Relaxed structures from a DFT study of the aqueous cleavage of the Si-O bond of Si(SiH3)3-OH (a cluster model of silicon) by H3PO4; 3 further explicit waters

They can include metastable forms and fragments. Learned potentials proposed many of the starting structures.

The reactants' complex (19 H, 8 O, 1 P and 4 Si atoms, singlet), relaxed in B3LYP-D4 in a continuum of water:
32
pbc="F F F"
Si 2.739 -0.724 -1.018
Si 1.894 0.724 0.625
Si 3.59 2.153 1.411
Si 1.074 -0.54 2.44
O 0.676 1.62 -0.11
O -1.315 0.587 -1.438
P -2.513 0.329 -0.445
O -2.025 -0.729 0.608
O -3.618 -0.312 -1.358
O -3.031 1.536 0.246
O -1.067 -2.869 -0.494
O -1.007 3.034 1.35
O -2.837 -2.503 -2.613
H 1.676 -1.657 -1.483
H 3.846 -1.525 -0.432
H 3.257 0.024 -2.194
H 4.139 2.99 0.31
H 4.694 1.338 1.985
H 3.072 3.058 2.472
H 0.469 -1.826 2.009
H 2.209 -0.849 3.352
H 0.061 0.239 3.199
H 0.122 2.227 0.47
H -0.494 0.967 -0.987
H -1.601 -1.571 0.218
H -3.351 -1.141 -1.862
H -0.152 -2.742 -0.79
H -1.608 -2.865 -1.317
H -1.095 3.962 1.086
H -1.813 2.582 0.997
H -3.523 -3.178 -2.743
H -2.469 -2.337 -3.497

The products' complex (19 H, 8 O, 1 P and 4 Si atoms, singlet), relaxed in B3LYP-D4 in a continuum of water:
32
pbc="F F F"
Si -0.849 -3.383 -1.321
Si 0.264 -1.573 -0.323
Si -0.479 -1.305 1.89
Si 2.595 -1.858 -0.409
O -3.812 1.055 -0.32
O -0.151 -0.233 -1.281
P -0.398 1.308 -1.071
O -0.296 1.658 0.379
O -1.769 1.633 -1.732
O 0.607 2.049 -2.002
O -2.567 2.093 1.846
O 3.026 1.973 -1.181
O 2.245 1.818 1.405
H -2.319 -3.162 -1.283
H -0.526 -4.626 -0.573
H -0.424 -3.544 -2.736
H -0.375 -2.643 2.535
H -1.901 -0.879 1.918
H 0.347 -0.348 2.665
H 3.294 -0.851 0.43
H 3.076 -1.74 -1.81
H 2.92 -3.215 0.103
H -3.927 0.097 -0.225
H 1.595 2.033 -1.704
H -2.547 1.532 2.637
H -2.607 1.364 -1.19
H -3.484 1.373 0.564
H -1.696 1.948 1.405
H 3.503 2.801 -1.344
H 2.88 1.933 -0.198
H 1.3 1.73 1.135
H 2.474 0.959 1.792
